Relaxed structures: CsCrTe2

One point defect at a time was put into CsCrTe2: Cr vacancy; Te vacancy (site 1 of 2); Cs vacancy. The perfect cell has 28 atoms. Its lattice was held, and the atoms relaxed.

CsCrTe2 (R3m), spin-polarized, relaxed in r2SCAN:
{"group": "R3m", "cell": {"a": 4.196, "c": 25.909}, "sites": [["Cr", "3a", 0, 0, 0.1678], ["Cs", "3a", 0, 0, 0], ["Te", "3a", 0, 0, 0.5559], ["Te", "3a", 0, 0, 0.7792]]}

A neutral Cr vacancy in CsCrTe2 (R3m), 28-atom cell, spin-polarized, relaxed in r2SCAN:
{"group": "R3", "cell": {"a": 11.103, "c": 25.909}, "sites": [["Cr", "9b", 0.0468, 0.8084, 0.0705], ["Cr", "9b", 0.1424, 0.4273, 0.403], ["Cs", "3a", 0, 0, 0.5653], ["Cs", "9b", 0.0478, 0.8142, 0.2406], ["Cs", "9b", 0.148, 0.4333, 0.5708], ["Te", "3a", 0, 0, 0.0165], ["Te", "3a", 0, 0, 0.7901], ["Te", "9b", 0.0474, 0.8101, 0.6811], ["Te", "9b", 0.0522, 0.7922, 0.4607], ["Te", "9b", 0.1337, 0.4146, 0.0156], ["Te", "9b", 0.1409, 0.4286, 0.7926]]}

A neutral Cr vacancy in CsCrTe2 (R3m), 28-atom cell, spin-polarized, relaxed in PBEsol:
{"group": "R3", "cell": {"a": 10.907, "c": 25.276}, "sites": [["Cr", "9b", 0.0494, 0.2413, 0.55], ["Cr", "9b", 0.1408, 0.7146, 0.8823], ["Cs", "3a", 0, 0, 0.7208], ["Cs", "9b", 0.0449, 0.2308, 0.381], ["Cs", "9b", 0.1482, 0.7148, 0.7117], ["Te", "3a", 0, 0, 0.2679], ["Te", "3a", 0, 0, 0.497], ["Te", "9b", 0.0455, 0.2378, 0.1607], ["Te", "9b", 0.0523, 0.2503, 0.9364], ["Te", "9b", 0.1219, 0.7206, 0.4908], ["Te", "9b", 0.1439, 0.7141, 0.2712]]}

A neutral Te vacancy (site 1 of 2) in CsCrTe2 (R3m), 28-atom cell, spin-polarized, relaxed in r2SCAN:
{"group": "R3", "cell": {"a": 11.103, "c": 25.909}, "sites": [["Cr", "3a", 0, 0, 0.5475], ["Cr", "9b", 0.0519, 0.7953, 0.2171], ["Cr", "9b", 0.1395, 0.4283, 0.5454], ["Cs", "3a", 0, 0, 0.7177], ["Cs", "9b", 0.0519, 0.8116, 0.3792], ["Cs", "9b", 0.1402, 0.436, 0.7138], ["Te", "3a", 0, 0, 0.9338], ["Te", "9b", 0.0479, 0.8062, 0.8237], ["Te", "9b", 0.0637, 0.8259, 0.6052], ["Te", "9b", 0.1453, 0.429, 0.1577], ["Te", "9b", 0.1489, 0.4345, 0.932]]}

A neutral Te vacancy (site 1 of 2) in CsCrTe2 (R3m), 28-atom cell, spin-polarized, relaxed in PBEsol:
{"group": "R3", "cell": {"a": 10.907, "c": 25.276}, "sites": [["Cr", "3a", 0, 0, 0.3102], ["Cr", "9b", 0.0448, 0.2381, 0.9785], ["Cr", "9b", 0.1291, 0.7186, 0.3069], ["Cs", "3a", 0, 0, 0.1393], ["Cs", "9b", 0.0385, 0.2311, 0.8098], ["Cs", "9b", 0.1446, 0.7179, 0.1442], ["Te", "3a", 0, 0, 0.9237], ["Te", "9b", 0.0475, 0.232, 0.5922], ["Te", "9b", 0.0493, 0.2374, 0.3658], ["Te", "9b", 0.1395, 0.7139, 0.6996], ["Te", "9b", 0.1582, 0.729, 0.9193]]}

A neutral Cs vacancy in CsCrTe2 (R3m), 28-atom cell, spin-polarized, relaxed in r2SCAN:
{"group": "R3", "cell": {"a": 11.103, "c": 25.909}, "sites": [["Cr", "3a", 0, 0, 0.8308], ["Cr", "9b", 0.0467, 0.8081, 0.4983], ["Cr", "9b", 0.1427, 0.4284, 0.8333], ["Cs", "9b", 0.0568, 0.805, 0.6666], ["Cs", "9b", 0.1389, 0.4121, 0], ["Te", "3a", 0, 0, 0.2229], ["Te", "3a", 0, 0, 0.4425], ["Te", "9b", 0.0459, 0.8117, 0.8864], ["Te", "9b", 0.046, 0.8127, 0.1121], ["Te", "9b", 0.1425, 0.4273, 0.4435], ["Te", "9b", 0.1447, 0.4297, 0.2209]]}

A neutral Cs vacancy in CsCrTe2 (R3m), 28-atom cell, spin-polarized, relaxed in PBEsol:
{"group": "R3", "cell": {"a": 10.907, "c": 25.276}, "sites": [["Cr", "3a", 0, 0, 0.1697], ["Cr", "9b", 0.0478, 0.2386, 0.8333], ["Cr", "9b", 0.1414, 0.7131, 0.1686], ["Cs", "9b", 0.0601, 0.2542, 0.6666], ["Cs", "9b", 0.1383, 0.7231, 0.9997], ["Te", "3a", 0, 0, 0.5572], ["Te", "3a", 0, 0, 0.7775], ["Te", "9b", 0.0479, 0.2365, 0.4461], ["Te", "9b", 0.0485, 0.2398, 0.2229], ["Te", "9b", 0.1451, 0.7121, 0.7806], ["Te", "9b", 0.1465, 0.7128, 0.5543]]}
